Relaxed structures from a DFT study of In on Ru's site at the coherent twin boundary on (10-12) in Ru (P63/mmc)

They can include metastable forms and reference structures, such as a clean host or a free molecule. Learned potentials proposed many of the starting structures, and made any amorphous part.

A guest at one site (InRu263), relaxed in r2SCAN:
264
Lattice="8.1128 -6.3332 0 8.1128 6.3332 0 0 0 34.8499" pbc="T T T"
Ru 2.705 -0.4 0.45
Ru 5.409 -0.398 0.453
Ru 8.114 -0.397 0.454
Ru 10.816 -0.397 0.454
Ru 13.521 -0.398 0.453
Ru 8.112 5.933 0.45
Ru 8.114 -4.151 0.968
Ru 10.816 -4.151 0.968
Ru 5.408 -4.146 0.97
Ru 5.409 2.187 0.97
Ru 8.113 2.186 0.972
Ru 10.817 2.186 0.972
Ru 4.054 -2.14 2.01
Ru 6.761 -2.139 2.005
Ru 9.465 -2.133 2.017
Ru 12.169 -2.139 2.005
Ru 6.763 4.194 2.01
Ru 9.465 4.193 2.009
Ru 4.054 0.452 2.547
Ru 6.761 0.458 2.549
Ru 12.169 0.458 2.549
Ru 14.876 0.452 2.547
Ru 1.352 0.461 2.556
Ru 9.465 0.457 2.56
Ru 5.407 -3.86 3.601
Ru 8.115 -3.86 3.607
Ru 10.815 -3.86 3.607
Ru 5.411 2.473 3.601
Ru 8.111 2.473 3.605
Ru 10.819 2.473 3.605
Ru 2.706 -1.27 4.099
Ru 5.409 -1.267 4.096
Ru 8.109 -1.275 4.091
Ru 10.821 -1.275 4.091
Ru 13.521 -1.267 4.096
Ru 8.111 5.063 4.099
Ru 1.352 0.719 5.18
Ru 4.056 0.718 5.181
Ru 6.764 0.722 5.179
Ru 9.465 0.706 5.205
Ru 12.166 0.722 5.179
Ru 14.874 0.718 5.181
Ru 4.057 -3.033 5.715
Ru 6.756 -3.043 5.695
Ru 9.465 -3.027 5.732
Ru 12.174 -3.043 5.695
Ru 6.76 3.3 5.715
Ru 9.465 3.298 5.711
Ru 8.072 -1.057 6.643
Ru 10.858 -1.057 6.643
Ru 2.7 -1.033 6.688
Ru 5.402 -1.042 6.67
Ru 13.528 -1.042 6.67
Ru 8.117 5.3 6.688
Ru 8.112 -4.662 7.319
Ru 2.705 1.671 7.319
Ru 5.402 1.71 7.329
Ru 8.077 1.743 7.295
Ru 10.853 1.743 7.295
Ru 13.528 1.71 7.329
Ru 9.465 -2.848 8.64
Ru 4.069 -2.732 8.64
Ru 6.787 -2.739 8.64
Ru 12.143 -2.739 8.64
Ru 1.352 -0.164 8.64
Ru 4.08 -0.158 8.64
Ru 14.85 -0.158 8.64
Ru 6.671 -0.149 8.64
In 9.465 -0.115 8.64
Ru 12.259 -0.149 8.64
Ru 6.748 3.602 8.64
Ru 9.465 3.601 8.64
Ru 8.112 -4.662 9.961
Ru 2.705 1.671 9.961
Ru 5.402 1.71 9.95
Ru 8.077 1.743 9.985
Ru 10.853 1.743 9.985
Ru 13.528 1.71 9.95
Ru 8.072 -1.057 10.637
Ru 10.858 -1.057 10.637
Ru 2.7 -1.033 10.592
Ru 5.402 -1.042 10.609
Ru 13.528 -1.042 10.609
Ru 8.117 5.3 10.592
Ru 9.465 -3.027 11.547
Ru 4.057 -3.033 11.565
Ru 6.756 -3.043 11.584
Ru 12.174 -3.043 11.584
Ru 6.76 3.3 11.565
Ru 9.465 3.298 11.568
Ru 1.352 0.719 12.099
Ru 4.056 0.718 12.099
Ru 6.764 0.722 12.1
Ru 9.465 0.706 12.074
Ru 12.166 0.722 12.1
Ru 14.874 0.718 12.099
Ru 2.706 -1.27 13.18
Ru 5.409 -1.267 13.184
Ru 8.109 -1.275 13.188
Ru 10.821 -1.275 13.188
Ru 13.521 -1.267 13.184
Ru 8.111 5.063 13.18
Ru 5.407 -3.86 13.678
Ru 8.115 -3.86 13.672
Ru 10.815 -3.86 13.672
Ru 5.411 2.473 13.678
Ru 8.111 2.473 13.674
Ru 10.819 2.473 13.674
Ru 1.352 0.461 14.723
Ru 4.054 0.452 14.733
Ru 6.761 0.458 14.73
Ru 9.465 0.457 14.719
Ru 12.169 0.458 14.73
Ru 14.876 0.452 14.733
Ru 4.054 -2.14 15.269
Ru 6.761 -2.139 15.274
Ru 9.465 -2.133 15.262
Ru 12.169 -2.139 15.274
Ru 6.763 4.194 15.269
Ru 9.465 4.193 15.27
Ru 8.114 -4.151 16.311
Ru 10.816 -4.151 16.311
Ru 5.408 -4.146 16.309
Ru 5.409 2.187 16.309
Ru 8.113 2.186 16.307
Ru 10.817 2.186 16.307
Ru 2.705 -0.4 16.829
Ru 5.409 -0.398 16.826
Ru 8.114 -0.397 16.826
Ru 10.816 -0.397 16.826
Ru 13.521 -0.398 16.826
Ru 8.112 5.933 16.829
Ru 4.056 -2.419 17.893
Ru 6.761 -2.416 17.892
Ru 9.465 -2.419 17.889
Ru 12.169 -2.416 17.892
Ru 6.761 3.915 17.893
Ru 9.465 3.92 17.889
Ru 6.761 -5.002 18.411
Ru 9.465 -5.002 18.411
Ru 4.056 1.331 18.411
Ru 6.762 1.332 18.41
Ru 9.465 1.333 18.411
Ru 12.168 1.332 18.41
Ru 2.704 -0.678 19.449
Ru 5.409 -0.676 19.448
Ru 8.113 -0.677 19.448
Ru 10.817 -0.677 19.448
Ru 13.521 -0.677 19.448
Ru 8.113 5.655 19.449
Ru 5.408 -3.271 19.988
Ru 8.113 -3.27 19.988
Ru 10.817 -3.27 19.988
Ru 5.409 3.063 19.988
Ru 8.113 3.063 19.987
Ru 10.817 3.063 19.987
Ru 1.352 1.044 21.045
Ru 4.057 1.046 21.044
Ru 6.761 1.044 21.045
Ru 9.465 1.045 21.045
Ru 12.169 1.044 21.045
Ru 14.873 1.046 21.044
Ru 4.056 -1.545 21.539
Ru 6.761 -1.544 21.538
Ru 9.465 -1.545 21.538
Ru 12.169 -1.544 21.538
Ru 6.761 4.788 21.539
Ru 9.465 4.789 21.538
Ru 5.409 -3.534 22.617
Ru 8.113 -3.535 22.617
Ru 10.817 -3.535 22.617
Ru 5.408 2.799 22.617
Ru 8.112 2.798 22.617
Ru 10.818 2.798 22.617
Ru 8.113 -6.116 23.148
Ru 2.705 0.217 23.148
Ru 5.408 0.217 23.148
Ru 8.112 0.217 23.148
Ru 10.818 0.217 23.148
Ru 13.521 0.217 23.148
Ru 4.057 -1.779 24.116
Ru 6.761 -1.78 24.116
Ru 9.465 -1.779 24.115
Ru 12.169 -1.78 24.116
Ru 6.76 4.554 24.116
Ru 9.465 4.553 24.116
Ru 6.761 -4.509 24.756
Ru 9.465 -4.51 24.756
Ru 4.056 1.824 24.756
Ru 6.761 1.822 24.757
Ru 9.465 1.825 24.755
Ru 12.169 1.822 24.757
Ru 5.408 -2.658 26.065
Ru 8.114 -2.658 26.065
Ru 10.816 -2.658 26.065
Ru 2.704 -0.069 26.065
Ru 5.408 -0.069 26.065
Ru 8.113 -0.068 26.065
Ru 10.817 -0.068 26.065
Ru 13.522 -0.069 26.065
Ru 5.409 3.675 26.065
Ru 8.112 3.675 26.065
Ru 10.818 3.675 26.065
Ru 8.113 6.264 26.065
Ru 6.761 -4.509 27.374
Ru 9.465 -4.51 27.373
Ru 4.056 1.824 27.374
Ru 6.761 1.822 27.372
Ru 9.465 1.825 27.374
Ru 12.169 1.822 27.372
Ru 4.057 -1.779 28.013
Ru 6.761 -1.78 28.013
Ru 9.465 -1.779 28.014
Ru 12.169 -1.78 28.013
Ru 6.76 4.554 28.013
Ru 9.465 4.553 28.013
Ru 8.113 -6.116 28.981
Ru 2.705 0.217 28.981
Ru 5.408 0.217 28.981
Ru 8.112 0.217 28.981
Ru 10.818 0.217 28.981
Ru 13.521 0.217 28.981
Ru 5.409 -3.534 29.512
Ru 8.113 -3.535 29.513
Ru 10.817 -3.535 29.513
Ru 5.408 2.799 29.512
Ru 8.112 2.798 29.512
Ru 10.818 2.798 29.512
Ru 4.056 -1.545 30.59
Ru 6.761 -1.544 30.591
Ru 9.465 -1.545 30.591
Ru 12.169 -1.544 30.591
Ru 6.761 4.788 30.59
Ru 9.465 4.789 30.591
Ru 1.352 1.044 31.084
Ru 4.057 1.046 31.085
Ru 6.761 1.044 31.085
Ru 9.465 1.045 31.084
Ru 12.169 1.044 31.085
Ru 14.873 1.046 31.085
Ru 5.408 -3.271 32.141
Ru 8.113 -3.27 32.141
Ru 10.817 -3.27 32.141
Ru 5.409 3.063 32.141
Ru 8.113 3.063 32.142
Ru 10.817 3.063 32.142
Ru 2.704 -0.678 32.68
Ru 5.409 -0.676 32.681
Ru 8.113 -0.677 32.681
Ru 10.817 -0.677 32.681
Ru 13.521 -0.677 32.681
Ru 8.113 5.655 32.68
Ru 6.761 -5.002 33.718
Ru 9.465 -5.002 33.718
Ru 4.056 1.331 33.718
Ru 6.762 1.332 33.72
Ru 9.465 1.333 33.718
Ru 12.168 1.332 33.72
Ru 4.056 -2.419 34.237
Ru 6.761 -2.416 34.237
Ru 9.465 -2.419 34.241
Ru 12.169 -2.416 34.237
Ru 6.761 3.915 34.237
Ru 9.465 3.92 34.24

A guest at one site (InRu263), relaxed in r2SCAN:
264
Lattice="8.1128 -6.3332 0 8.1128 6.3332 0 0 0 34.8499" pbc="T T T"
Ru 2.705 -0.402 0.445
Ru 8.112 5.931 0.445
Ru 5.408 -0.396 0.45
Ru 8.111 -0.396 0.452
Ru 10.819 -0.396 0.452
Ru 13.522 -0.396 0.45
Ru 5.409 -4.145 0.97
Ru 8.112 -4.149 0.962
Ru 10.818 -4.149 0.962
Ru 5.408 2.188 0.97
Ru 8.113 2.184 0.966
Ru 10.817 2.184 0.966
Ru 4.056 -2.139 2.005
Ru 6.76 -2.135 2.003
Ru 9.465 -2.14 2.003
Ru 12.17 -2.135 2.003
Ru 6.761 4.194 2.005
Ru 9.465 4.199 2.011
Ru 1.352 0.457 2.545
Ru 6.758 0.457 2.548
Ru 9.465 0.458 2.548
Ru 12.172 0.457 2.548
Ru 4.058 0.458 2.551
Ru 14.872 0.458 2.551
Ru 5.41 -3.86 3.604
Ru 8.108 -3.863 3.587
Ru 10.822 -3.863 3.587
Ru 5.407 2.473 3.604
Ru 8.112 2.475 3.601
Ru 10.818 2.475 3.601
Ru 2.707 -1.271 4.097
Ru 5.411 -1.271 4.1
Ru 8.111 -1.27 4.089
Ru 10.819 -1.27 4.089
Ru 13.519 -1.271 4.1
Ru 8.11 5.062 4.097
Ru 1.352 0.73 5.173
Ru 4.067 0.722 5.167
Ru 6.767 0.717 5.182
Ru 9.465 0.723 5.177
Ru 12.163 0.717 5.182
Ru 14.863 0.722 5.167
Ru 4.06 -3.034 5.709
Ru 6.769 -3.03 5.711
Ru 9.465 -3.035 5.655
Ru 12.161 -3.03 5.711
Ru 6.757 3.299 5.709
Ru 9.465 3.31 5.71
Ru 2.704 -1.044 6.683
Ru 5.417 -1.042 6.686
Ru 8.1 -1.001 6.662
Ru 10.83 -1.001 6.662
Ru 13.513 -1.042 6.686
Ru 8.113 5.29 6.683
Ru 8.078 -4.737 7.236
Ru 2.739 1.596 7.236
Ru 5.4 1.697 7.325
Ru 8.115 1.713 7.326
Ru 10.815 1.713 7.326
Ru 13.53 1.697 7.325
Ru 4.068 -2.756 8.64
In 9.465 -2.771 8.64
Ru 6.713 -2.718 8.64
Ru 12.217 -2.718 8.64
Ru 1.352 -0.158 8.64
Ru 4.058 -0.174 8.64
Ru 14.872 -0.174 8.64
Ru 6.764 -0.136 8.64
Ru 9.465 -0.116 8.64
Ru 12.166 -0.136 8.64
Ru 6.749 3.578 8.64
Ru 9.465 3.6 8.64
Ru 8.078 -4.737 10.043
Ru 2.739 1.596 10.043
Ru 5.4 1.697 9.954
Ru 8.115 1.713 9.953
Ru 10.815 1.713 9.953
Ru 13.53 1.697 9.954
Ru 2.704 -1.044 10.597
Ru 5.417 -1.042 10.594
Ru 8.1 -1.001 10.617
Ru 10.83 -1.001 10.617
Ru 13.513 -1.042 10.594
Ru 8.113 5.29 10.597
Ru 4.06 -3.034 11.571
Ru 6.769 -3.03 11.568
Ru 9.465 -3.035 11.625
Ru 12.161 -3.03 11.568
Ru 6.757 3.299 11.571
Ru 9.465 3.31 11.569
Ru 1.352 0.73 12.107
Ru 4.067 0.722 12.112
Ru 6.767 0.717 12.098
Ru 9.465 0.723 12.102
Ru 12.163 0.717 12.098
Ru 14.863 0.722 12.112
Ru 2.707 -1.271 13.182
Ru 5.411 -1.271 13.179
Ru 8.111 -1.27 13.19
Ru 10.819 -1.27 13.19
Ru 13.519 -1.271 13.179
Ru 8.11 5.062 13.182
Ru 5.41 -3.86 13.675
Ru 8.108 -3.863 13.692
Ru 10.822 -3.863 13.692
Ru 5.407 2.473 13.675
Ru 8.112 2.475 13.678
Ru 10.818 2.475 13.678
Ru 1.352 0.457 14.735
Ru 4.058 0.458 14.728
Ru 6.758 0.457 14.732
Ru 9.465 0.458 14.731
Ru 12.172 0.457 14.732
Ru 14.872 0.458 14.728
Ru 4.056 -2.139 15.275
Ru 6.76 -2.135 15.276
Ru 9.465 -2.14 15.277
Ru 12.17 -2.135 15.276
Ru 6.761 4.194 15.275
Ru 9.465 4.199 15.268
Ru 5.409 -4.145 16.309
Ru 8.112 -4.149 16.317
Ru 10.818 -4.149 16.317
Ru 5.408 2.188 16.309
Ru 8.113 2.184 16.314
Ru 10.817 2.184 16.314
Ru 2.705 -0.402 16.834
Ru 5.408 -0.396 16.829
Ru 8.111 -0.396 16.827
Ru 10.819 -0.396 16.827
Ru 13.522 -0.396 16.829
Ru 8.112 5.931 16.834
Ru 4.057 -2.415 17.893
Ru 6.761 -2.417 17.897
Ru 9.465 -2.417 17.895
Ru 12.169 -2.417 17.897
Ru 6.76 3.918 17.893
Ru 9.465 3.917 17.894
Ru 6.76 -5 18.414
Ru 9.465 -5.003 18.416
Ru 4.057 1.333 18.414
Ru 6.76 1.333 18.413
Ru 9.465 1.336 18.41
Ru 12.169 1.333 18.413
Ru 2.705 -0.677 19.452
Ru 5.408 -0.677 19.451
Ru 8.113 -0.677 19.451
Ru 10.817 -0.677 19.451
Ru 13.521 -0.677 19.451
Ru 8.112 5.656 19.452
Ru 5.409 -3.27 19.992
Ru 8.113 -3.271 19.991
Ru 10.817 -3.271 19.991
Ru 5.408 3.063 19.992
Ru 8.113 3.063 19.99
Ru 10.817 3.063 19.99
Ru 1.352 1.046 21.047
Ru 4.056 1.044 21.048
Ru 6.761 1.046 21.046
Ru 9.465 1.045 21.046
Ru 12.169 1.046 21.046
Ru 14.873 1.044 21.048
Ru 4.057 -1.544 21.54
Ru 6.761 -1.544 21.541
Ru 9.465 -1.544 21.541
Ru 12.169 -1.544 21.541
Ru 6.76 4.789 21.54
Ru 9.465 4.789 21.541
Ru 5.408 -3.534 22.619
Ru 8.113 -3.534 22.619
Ru 10.817 -3.534 22.619
Ru 5.409 2.799 22.619
Ru 8.112 2.799 22.618
Ru 10.818 2.799 22.618
Ru 5.409 0.218 23.15
Ru 8.113 0.217 23.15
Ru 10.817 0.217 23.15
Ru 13.521 0.218 23.15
Ru 8.113 -6.116 23.15
Ru 2.704 0.218 23.15
Ru 4.056 -1.779 24.117
Ru 6.761 -1.778 24.117
Ru 9.465 -1.779 24.118
Ru 12.169 -1.778 24.117
Ru 6.761 4.554 24.117
Ru 9.465 4.554 24.117
Ru 6.761 -4.51 24.757
Ru 9.465 -4.509 24.756
Ru 4.057 1.823 24.757
Ru 6.761 1.825 24.756
Ru 9.465 1.824 24.757
Ru 12.169 1.825 24.756
Ru 5.409 -2.658 26.065
Ru 8.112 -2.658 26.065
Ru 10.818 -2.658 26.065
Ru 2.704 -0.069 26.065
Ru 5.409 -0.069 26.065
Ru 8.113 -0.069 26.065
Ru 10.817 -0.069 26.065
Ru 13.521 -0.069 26.065
Ru 5.408 3.675 26.065
Ru 8.113 3.676 26.065
Ru 10.817 3.676 26.065
Ru 8.113 6.264 26.065
Ru 6.761 -4.51 27.372
Ru 9.465 -4.509 27.373
Ru 4.057 1.823 27.372
Ru 6.761 1.825 27.373
Ru 9.465 1.824 27.373
Ru 12.169 1.825 27.373
Ru 4.056 -1.779 28.012
Ru 6.761 -1.778 28.012
Ru 9.465 -1.779 28.011
Ru 12.169 -1.778 28.012
Ru 6.761 4.554 28.012
Ru 9.465 4.554 28.012
Ru 8.113 -6.116 28.979
Ru 2.704 0.218 28.979
Ru 5.409 0.218 28.979
Ru 8.113 0.217 28.979
Ru 10.817 0.217 28.979
Ru 13.521 0.218 28.979
Ru 5.408 -3.534 29.51
Ru 8.113 -3.534 29.51
Ru 10.817 -3.534 29.51
Ru 5.409 2.799 29.51
Ru 8.112 2.799 29.511
Ru 10.818 2.799 29.511
Ru 4.057 -1.544 30.589
Ru 6.761 -1.544 30.588
Ru 9.465 -1.544 30.588
Ru 12.169 -1.544 30.588
Ru 6.76 4.789 30.589
Ru 9.465 4.789 30.588
Ru 1.352 1.046 31.082
Ru 4.056 1.044 31.081
Ru 6.761 1.046 31.083
Ru 9.465 1.045 31.083
Ru 12.169 1.046 31.083
Ru 14.873 1.044 31.081
Ru 5.409 -3.27 32.138
Ru 8.113 -3.271 32.138
Ru 10.817 -3.271 32.138
Ru 5.408 3.063 32.138
Ru 8.113 3.063 32.139
Ru 10.817 3.063 32.139
Ru 2.705 -0.677 32.677
Ru 5.408 -0.677 32.678
Ru 8.113 -0.677 32.678
Ru 10.817 -0.677 32.678
Ru 13.521 -0.677 32.678
Ru 8.112 5.656 32.677
Ru 6.76 -5 33.715
Ru 9.465 -5.003 33.713
Ru 4.057 1.333 33.715
Ru 6.76 1.333 33.716
Ru 9.465 1.336 33.72
Ru 12.169 1.333 33.716
Ru 4.057 -2.415 34.236
Ru 6.761 -2.417 34.232
Ru 9.465 -2.417 34.234
Ru 12.169 -2.417 34.232
Ru 6.76 3.918 34.236
Ru 9.465 3.917 34.235

A guest at one site (InRu263), relaxed in r2SCAN:
264
Lattice="8.1128 -6.3332 0 8.1128 6.3332 0 0 0 34.8499" pbc="T T T"
Ru 2.705 -0.411 0.446
Ru 13.52 -0.411 0.446
Ru 5.408 -0.408 0.452
Ru 8.113 -0.408 0.451
Ru 10.818 -0.408 0.452
Ru 8.113 5.926 0.452
Ru 5.409 -4.157 0.962
Ru 8.113 -4.157 0.966
Ru 10.817 -4.157 0.962
Ru 5.41 2.173 0.966
Ru 8.113 2.179 0.975
Ru 10.815 2.173 0.966
Ru 4.058 -2.15 1.999
Ru 6.761 -2.15 2.006
Ru 9.464 -2.15 2.006
Ru 12.168 -2.15 1.999
Ru 6.761 4.184 2.004
Ru 9.464 4.184 2.004
Ru 1.353 0.443 2.536
Ru 4.06 0.449 2.548
Ru 6.757 0.444 2.545
Ru 9.468 0.444 2.545
Ru 12.166 0.449 2.548
Ru 14.873 0.443 2.536
Ru 5.401 -3.877 3.585
Ru 8.113 -3.876 3.589
Ru 10.825 -3.877 3.585
Ru 5.412 2.464 3.61
Ru 8.113 2.456 3.604
Ru 10.814 2.464 3.61
Ru 2.71 -1.287 4.089
Ru 5.409 -1.288 4.113
Ru 8.113 -1.281 4.109
Ru 10.817 -1.288 4.113
Ru 13.516 -1.287 4.089
Ru 8.113 5.044 4.11
Ru 1.368 0.674 5.14
Ru 14.857 0.674 5.14
Ru 4.059 0.706 5.178
Ru 6.763 0.706 5.189
Ru 9.463 0.706 5.189
Ru 12.166 0.706 5.178
Ru 6.722 -3.005 5.64
Ru 9.504 -3.005 5.64
Ru 4.061 -3.035 5.706
Ru 12.164 -3.035 5.706
Ru 6.762 3.283 5.699
Ru 9.463 3.283 5.699
Ru 8.113 -1.059 6.693
Ru 2.704 -1.038 6.671
Ru 5.416 -1.039 6.706
Ru 10.81 -1.039 6.706
Ru 13.522 -1.038 6.671
Ru 8.113 5.246 6.685
In 8.113 -4.557 7.328
Ru 2.775 1.704 7.333
Ru 5.392 1.701 7.332
Ru 8.113 1.714 7.343
Ru 10.833 1.701 7.332
Ru 13.451 1.704 7.333
Ru 1.395 -0.164 8.647
Ru 4.035 -0.164 8.642
Ru 12.19 -0.164 8.642
Ru 14.83 -0.164 8.647
Ru 6.782 -0.118 8.641
Ru 9.443 -0.118 8.641
Ru 4.045 -2.754 8.653
Ru 12.18 -2.754 8.653
Ru 6.761 3.578 8.656
Ru 9.465 3.578 8.656
Ru 6.717 -2.647 8.793
Ru 9.508 -2.647 8.793
Ru 2.706 1.695 9.963
Ru 5.406 1.692 9.967
Ru 8.113 1.712 9.962
Ru 10.82 1.692 9.967
Ru 13.519 1.695 9.963
Ru 8.113 -4.708 10.063
Ru 2.705 -1.025 10.608
Ru 5.423 -1.015 10.593
Ru 8.113 -1.028 10.595
Ru 10.803 -1.015 10.593
Ru 13.52 -1.025 10.608
Ru 8.113 5.322 10.583
Ru 4.059 -3.019 11.569
Ru 6.757 -3.019 11.568
Ru 9.469 -3.019 11.568
Ru 12.166 -3.019 11.569
Ru 6.76 3.316 11.564
Ru 9.465 3.316 11.564
Ru 1.359 0.724 12.124
Ru 4.051 0.735 12.102
Ru 6.757 0.738 12.11
Ru 9.469 0.738 12.11
Ru 12.175 0.735 12.102
Ru 14.866 0.724 12.124
Ru 2.706 -1.259 13.179
Ru 5.407 -1.258 13.174
Ru 8.113 -1.259 13.173
Ru 10.819 -1.258 13.174
Ru 13.52 -1.259 13.179
Ru 8.113 5.066 13.181
Ru 8.113 -3.85 13.678
Ru 5.408 -3.847 13.677
Ru 10.817 -3.847 13.677
Ru 5.41 2.481 13.673
Ru 8.113 2.489 13.667
Ru 10.816 2.481 13.673
Ru 1.353 0.463 14.737
Ru 4.057 0.462 14.732
Ru 6.761 0.464 14.731
Ru 9.465 0.464 14.731
Ru 12.168 0.462 14.732
Ru 14.873 0.463 14.737
Ru 4.057 -2.128 15.27
Ru 6.76 -2.131 15.269
Ru 9.466 -2.131 15.269
Ru 12.169 -2.128 15.27
Ru 6.761 4.202 15.273
Ru 9.464 4.202 15.273
Ru 5.409 -4.138 16.309
Ru 8.113 -4.138 16.308
Ru 10.817 -4.138 16.309
Ru 5.408 2.196 16.305
Ru 8.113 2.191 16.311
Ru 10.817 2.196 16.305
Ru 2.705 -0.39 16.827
Ru 5.409 -0.39 16.826
Ru 8.113 -0.386 16.823
Ru 10.817 -0.39 16.826
Ru 13.521 -0.39 16.827
Ru 8.113 5.941 16.83
Ru 4.056 -2.412 17.893
Ru 6.761 -2.411 17.891
Ru 9.465 -2.411 17.891
Ru 12.17 -2.412 17.893
Ru 6.76 3.923 17.892
Ru 9.465 3.923 17.892
Ru 6.761 -4.996 18.411
Ru 9.465 -4.996 18.411
Ru 4.057 1.337 18.411
Ru 6.76 1.336 18.41
Ru 9.465 1.336 18.41
Ru 12.168 1.337 18.411
Ru 2.704 -0.672 19.449
Ru 5.409 -0.671 19.446
Ru 8.113 -0.672 19.449
Ru 10.817 -0.671 19.446
Ru 13.521 -0.672 19.449
Ru 8.113 5.662 19.448
Ru 5.409 -3.266 19.988
Ru 8.113 -3.264 19.986
Ru 10.817 -3.266 19.988
Ru 5.408 3.069 19.987
Ru 8.113 3.068 19.988
Ru 10.818 3.069 19.987
Ru 1.352 1.049 21.044
Ru 4.056 1.049 21.044
Ru 6.76 1.049 21.043
Ru 9.465 1.049 21.043
Ru 12.169 1.049 21.044
Ru 14.874 1.049 21.044
Ru 4.057 -1.541 21.538
Ru 6.76 -1.541 21.538
Ru 9.465 -1.541 21.538
Ru 12.169 -1.541 21.538
Ru 6.761 4.792 21.538
Ru 9.465 4.792 21.538
Ru 5.408 -3.531 22.615
Ru 8.113 -3.531 22.616
Ru 10.817 -3.531 22.615
Ru 5.408 2.802 22.616
Ru 8.113 2.802 22.615
Ru 10.817 2.802 22.616
Ru 8.113 -6.113 23.145
Ru 2.704 0.22 23.147
Ru 5.409 0.22 23.144
Ru 8.113 0.219 23.146
Ru 10.817 0.22 23.144
Ru 13.522 0.22 23.147
Ru 4.056 -1.777 24.115
Ru 6.761 -1.778 24.114
Ru 9.465 -1.778 24.114
Ru 12.169 -1.777 24.115
Ru 6.761 4.556 24.115
Ru 9.465 4.556 24.115
Ru 6.761 -4.511 24.755
Ru 9.465 -4.511 24.755
Ru 4.056 1.823 24.755
Ru 6.761 1.822 24.754
Ru 9.465 1.822 24.754
Ru 12.169 1.823 24.755
Ru 5.409 -2.66 26.061
Ru 8.113 -2.659 26.061
Ru 10.817 -2.66 26.061
Ru 2.704 -0.071 26.061
Ru 5.408 -0.071 26.065
Ru 8.113 -0.07 26.061
Ru 10.817 -0.071 26.065
Ru 13.521 -0.071 26.061
Ru 5.409 3.673 26.061
Ru 8.113 3.673 26.061
Ru 10.817 3.673 26.061
Ru 8.113 6.262 26.065
Ru 6.76 -4.511 27.371
Ru 9.465 -4.511 27.371
Ru 4.056 1.82 27.371
Ru 6.761 1.821 27.371
Ru 9.465 1.821 27.371
Ru 12.17 1.82 27.371
Ru 4.056 -1.785 28.01
Ru 6.761 -1.786 28.01
Ru 9.465 -1.786 28.01
Ru 12.169 -1.785 28.01
Ru 6.761 4.548 28.01
Ru 9.465 4.548 28.01
Ru 8.113 -6.122 28.977
Ru 2.704 0.212 28.978
Ru 5.409 0.211 28.976
Ru 8.113 0.212 28.979
Ru 10.817 0.211 28.976
Ru 13.521 0.212 28.978
Ru 5.409 -3.542 29.509
Ru 8.113 -3.541 29.508
Ru 10.817 -3.542 29.509
Ru 5.408 2.793 29.509
Ru 8.113 2.791 29.508
Ru 10.817 2.793 29.509
Ru 4.057 -1.552 30.587
Ru 6.761 -1.552 30.587
Ru 9.464 -1.552 30.587
Ru 12.169 -1.552 30.587
Ru 6.761 4.781 30.586
Ru 9.465 4.781 30.586
Ru 1.353 1.036 31.081
Ru 4.057 1.037 31.081
Ru 6.76 1.036 31.081
Ru 9.465 1.036 31.081
Ru 12.169 1.037 31.081
Ru 14.873 1.036 31.081
Ru 5.409 -3.277 32.139
Ru 8.113 -3.277 32.137
Ru 10.817 -3.277 32.139
Ru 5.408 3.055 32.136
Ru 8.113 3.054 32.138
Ru 10.817 3.055 32.136
Ru 2.703 -0.685 32.676
Ru 5.409 -0.686 32.678
Ru 8.113 -0.68 32.68
Ru 10.816 -0.686 32.678
Ru 13.522 -0.685 32.676
Ru 8.113 5.647 32.677
Ru 6.761 -5.012 33.712
Ru 9.464 -5.012 33.712
Ru 4.057 1.322 33.713
Ru 6.761 1.321 33.713
Ru 9.465 1.321 33.713
Ru 12.169 1.322 33.713
Ru 4.056 -2.427 34.231
Ru 6.76 -2.427 34.234
Ru 9.466 -2.427 34.234
Ru 12.169 -2.427 34.231
Ru 6.761 3.903 34.231
Ru 9.464 3.903 34.231
